Relaxed structures: LuCu2O4

One point defect at a time was put into LuCu2O4: O vacancy; Cu vacancy; Lu vacancy. The perfect cell has 28 atoms. Its lattice was held, and the atoms relaxed.

LuCu2O4 (I41/a), spin-polarized, relaxed in r2SCAN:
{"group": "I4_1/a", "origin": 2, "cell": {"a": 5.564, "c": 9.488}, "sites": [["Cu", "8c", 0, 0, 0], ["Lu", "4b", 0, 0.25, 0.625], ["O", "16f", 0.1478, 0.4546, 0.8224]]}

A neutral O vacancy in LuCu2O4 (I41/a), 28-atom cell, spin-polarized, relaxed in r2SCAN:
27
Lattice="0.0009 -4.744 3.9345 0.0009 4.744 3.9345 -7.869 0 0.0017" pbc="T T T"
Lu -5.024 -1.081 1.021
O -7.157 -0.643 1.577
Cu -2.002 -0.082 1.981
O -4.724 0.743 2.38
O -1.589 -1.751 2.736
O -5.484 3.115 2.746
Lu -6.886 1.229 2.963
Lu -2.922 -3.603 3.079
O -4.32 -1.77 3.07
O -0.382 3.087 3.195
O -5.163 -4.044 3.524
O -1.198 0.643 3.525
Cu -7.858 -4.737 3.935
Cu -5.88 -2.366 3.901
Cu -3.858 0.053 3.869
Cu -2.038 2.255 3.932
O -6.63 -0.686 4.321
O -2.875 3.878 4.403
O -7.44 -3.047 4.673
Lu -0.981 -1.189 4.931
O -2.347 -3.096 5.144
O -6.232 1.704 5.105
O -3.131 -0.526 5.476
Cu -3.905 -2.302 5.915
Cu -5.862 0.017 5.871
Cu -7.863 2.361 5.89
O -0.733 0.663 6.326

A neutral O vacancy in LuCu2O4 (I41/a), 28-atom cell, spin-polarized, relaxed in PBEsol:
27
Lattice="0.0008 -4.7303 3.923 0.0008 4.7303 3.923 -7.8459 0 0.0017" pbc="T T T"
Lu -5.004 -1.082 1.019
O -7.13 -0.644 1.582
Cu -2 -0.077 1.977
O -4.702 0.746 2.388
O -1.579 -1.746 2.729
O -5.459 3.096 2.74
O -4.3 -1.777 3.042
Lu -6.873 1.227 2.952
Lu -2.917 -3.599 3.06
O -0.381 3.076 3.162
O -5.136 -4.038 3.521
O -1.191 0.639 3.517
Cu -7.836 -4.719 3.92
Cu -5.861 -2.358 3.887
Cu -3.85 0.045 3.875
Cu -2.024 2.254 3.924
O -6.619 -0.677 4.3
O -2.862 3.873 4.39
O -7.416 -3.03 4.676
Lu -0.971 -1.187 4.915
O -2.351 -3.083 5.125
O -6.237 1.71 5.092
O -3.119 -0.546 5.472
Cu -3.894 -2.303 5.901
Cu -5.846 0.02 5.853
Cu 0.001 2.362 5.87
O -0.739 0.675 6.291

A neutral Cu vacancy in LuCu2O4 (I41/a), 28-atom cell, spin-polarized, relaxed in r2SCAN:
27
Lattice="0.0009 -4.744 3.9345 0.0009 4.744 3.9345 -7.869 0 0.0017" pbc="T T T"
Lu -5.03 -1.144 1.028
O -7.034 -0.762 1.847
Cu -1.909 -0.036 1.849
Cu 0 -2.372 1.967
Cu -3.934 2.372 1.968
O -4.703 0.696 2.423
O -1.538 -1.67 2.68
O -5.506 3.126 2.78
Lu -6.949 1.2 2.897
O -0.505 2.939 3.122
O -4.312 -1.669 3.198
O -1.3 0.641 3.431
O -5.153 -3.994 3.573
Cu -3.934 0 3.935
Cu -1.992 2.308 3.877
Cu -5.876 -2.308 3.994
O -2.714 3.994 4.298
O -6.568 -0.641 4.44
O -7.362 -2.939 4.748
O -3.555 1.669 4.673
Lu -0.918 -1.2 4.973
O -2.361 -3.126 5.09
O -6.33 1.67 5.191
O -3.164 -0.696 5.447
Cu -5.958 0.036 6.021
O -0.833 0.762 6.024
Lu -2.837 1.144 6.842

A neutral Cu vacancy in LuCu2O4 (I41/a), 28-atom cell, spin-polarized, relaxed in PBEsol:
27
Lattice="0.0008 -4.7303 3.923 0.0008 4.7303 3.923 -7.8459 0 0.0017" pbc="T T T"
Lu -5.006 -1.145 1.018
O -7.01 -0.753 1.827
Cu -1.919 -0.035 1.868
Cu 0 -2.365 1.961
Cu -3.923 2.365 1.962
O -4.683 0.711 2.402
O -1.532 -1.671 2.698
O -5.463 3.1 2.756
Lu -6.938 1.193 2.88
O -0.49 2.928 3.107
O -4.303 -1.669 3.165
O -1.289 0.636 3.447
O -5.128 -3.994 3.558
Cu -3.922 0 3.924
Cu -1.982 2.309 3.883
Cu -5.862 -2.309 3.964
O -2.716 3.994 4.29
O -6.556 -0.636 4.4
O -7.354 -2.928 4.74
O -3.541 1.669 4.682
Lu -0.906 -1.193 4.967
O -2.381 -3.1 5.091
O -6.312 1.671 5.149
O -3.161 -0.711 5.446
Cu -5.926 0.035 5.98
O -0.835 0.753 6.021
Lu -2.838 1.145 6.83

A neutral Lu vacancy in LuCu2O4 (I41/a), 28-atom cell, spin-polarized, relaxed in r2SCAN:
{"group": "C2", "cell": {"a": 7.869, "b": 9.488, "c": 7.869, "beta": 90.0}, "sites": [["Cu", "4c", 0.113, 0.6277, 0.6331], ["Cu", "4c", 0.1242, 0.8729, 0.8835], ["Cu", "4c", 0.1278, 0.1212, 0.1257], ["Cu", "4c", 0.1363, 0.3792, 0.3739], ["Lu", "2a", 0, 0.4987, 0], ["Lu", "4c", 0.2414, 0.2493, 0.7387], ["O", "4c", 0.0228, 0.7977, 0.6972], ["O", "4c", 0.0405, 0.3003, 0.1781], ["O", "4c", 0.0778, 0.0533, 0.8092], ["O", "4c", 0.0811, 0.5519, 0.2746], ["O", "4c", 0.1766, 0.6956, 0.9705], ["O", "4c", 0.1912, 0.4497, 0.5803], ["O", "4c", 0.1989, 0.2078, 0.4613], ["O", "4c", 0.2265, 0.9441, 0.0777]]}

A neutral Lu vacancy in LuCu2O4 (I41/a), 28-atom cell, spin-polarized, relaxed in PBEsol (doubtful):
{"group": "C2", "cell": {"a": 7.846, "b": 9.461, "c": 7.846, "beta": 90.0}, "sites": [["Cu", "4c", 0.1134, 0.6272, 0.633], ["Cu", "4c", 0.1241, 0.8732, 0.8835], ["Cu", "4c", 0.1276, 0.1217, 0.125], ["Cu", "4c", 0.1359, 0.3788, 0.3737], ["Lu", "2a", 0, 0.4988, 0], ["Lu", "4c", 0.2416, 0.2494, 0.7383], ["O", "4c", 0.0226, 0.798, 0.6965], ["O", "4c", 0.039, 0.3006, 0.1774], ["O", "4c", 0.0777, 0.0538, 0.8071], ["O", "4c", 0.0814, 0.5521, 0.2736], ["O", "4c", 0.1768, 0.6958, 0.9721], ["O", "4c", 0.1932, 0.4488, 0.5806], ["O", "4c", 0.1975, 0.2065, 0.4617], ["O", "4c", 0.2268, 0.9445, 0.0781]]}
